Relaxed point defects in TaON (I41md)

Each is one defect in a periodic cell, named by the atoms that it adds and removes. Nearby atoms may have rearranged, and its site needn't be the most stable one. Unless it was free, the lattice is the bulk crystal's, which may come from another functional.

One Ta vacancy (N24O24Ta23, net moment 1 μB), relaxed in r2SCAN:
71
Lattice="0 0 10.2788 -1.9537 -9.7687 -5.1394 3.9075 -27.3524 -10.2788" pbc="T T T"
O 1.949 -33.801 -13.79
O 1.968 -37.016 -13.321
Ta 1.963 -35.326 -12.653
O 1.896 -27.428 -10.833
O 1.969 -31.354 -10.733
O 1.968 -35.234 -10.648
O 0.084 -19.534 -8.136
Ta 0.02 -21.493 -7.847
N 1.972 -33.119 -7.291
N 2.057 -29.223 -7.263
N 2.005 -21.546 -7.255
N 1.921 -25.425 -7.127
N 1.994 -36.299 -6.868
N 2.005 -35.459 -6.086
O 0.029 -21.49 -5.556
O 0.048 -17.634 -5.48
O 0.026 -13.757 -5.538
Ta 1.955 -33.016 -5.307
Ta 2.002 -29.215 -5.331
Ta 1.961 -21.515 -5.298
Ta 1.889 -25.434 -5.188
Ta 2.049 -17.577 -5.205
N 1.97 -23.453 -4.654
N 2.032 -19.567 -4.681
N 1.957 -31.213 -4.61
N 1.957 -27.373 -4.568
N 2.008 -15.61 -4.626
O 1.986 -21.475 -2.959
O 2.001 -17.578 -3.012
O 1.92 -25.375 -2.937
O 1.953 -13.676 -2.879
O 2.111 -29.242 -2.765
Ta 1.974 -23.405 -2.713
Ta 2.072 -19.534 -2.741
Ta 1.957 -15.607 -2.686
Ta 2.008 -31.075 -2.637
Ta 1.78 -27.274 -2.535
N 0.006 -23.399 -2.099
N 0.14 -19.496 -2.125
N 0.038 -15.643 -2.051
N 0.009 -11.631 -2.119
N 0.03 -7.847 -1.995
O 1.98 -23.473 -0.425
O 2.013 -19.566 -0.435
O 1.936 -15.659 -0.262
Ta 0.007 -23.444 -0.163
Ta -0.017 -11.678 -0.173
Ta 0.008 -19.546 -0.097
Ta -0.022 -15.617 -0.111
Ta 0.029 -3.957 -0.126
Ta 0.126 -7.886 -0.017
N 0.013 -2.098 0.377
N 0.052 -21.529 0.494
N -0.061 -17.585 0.482
N 0.031 -13.643 0.488
N 0.002 -5.918 0.516
N 0.041 -9.81 0.562
O -0.005 -15.625 2.18
O 0.096 -7.832 2.202
Ta 0.059 -1.898 2.197
O -0.122 -11.697 2.33
O 0.085 -3.902 2.252
Ta -0.058 -17.56 2.422
Ta 0 -13.64 2.421
Ta 0.019 -5.829 2.43
Ta 0.225 -9.777 2.6
N 1.878 -17.508 3.038
O 0.153 -9.912 4.591
O -0.013 -5.853 4.762
O 0.023 -1.957 4.898
N -0.008 -4.053 8.16
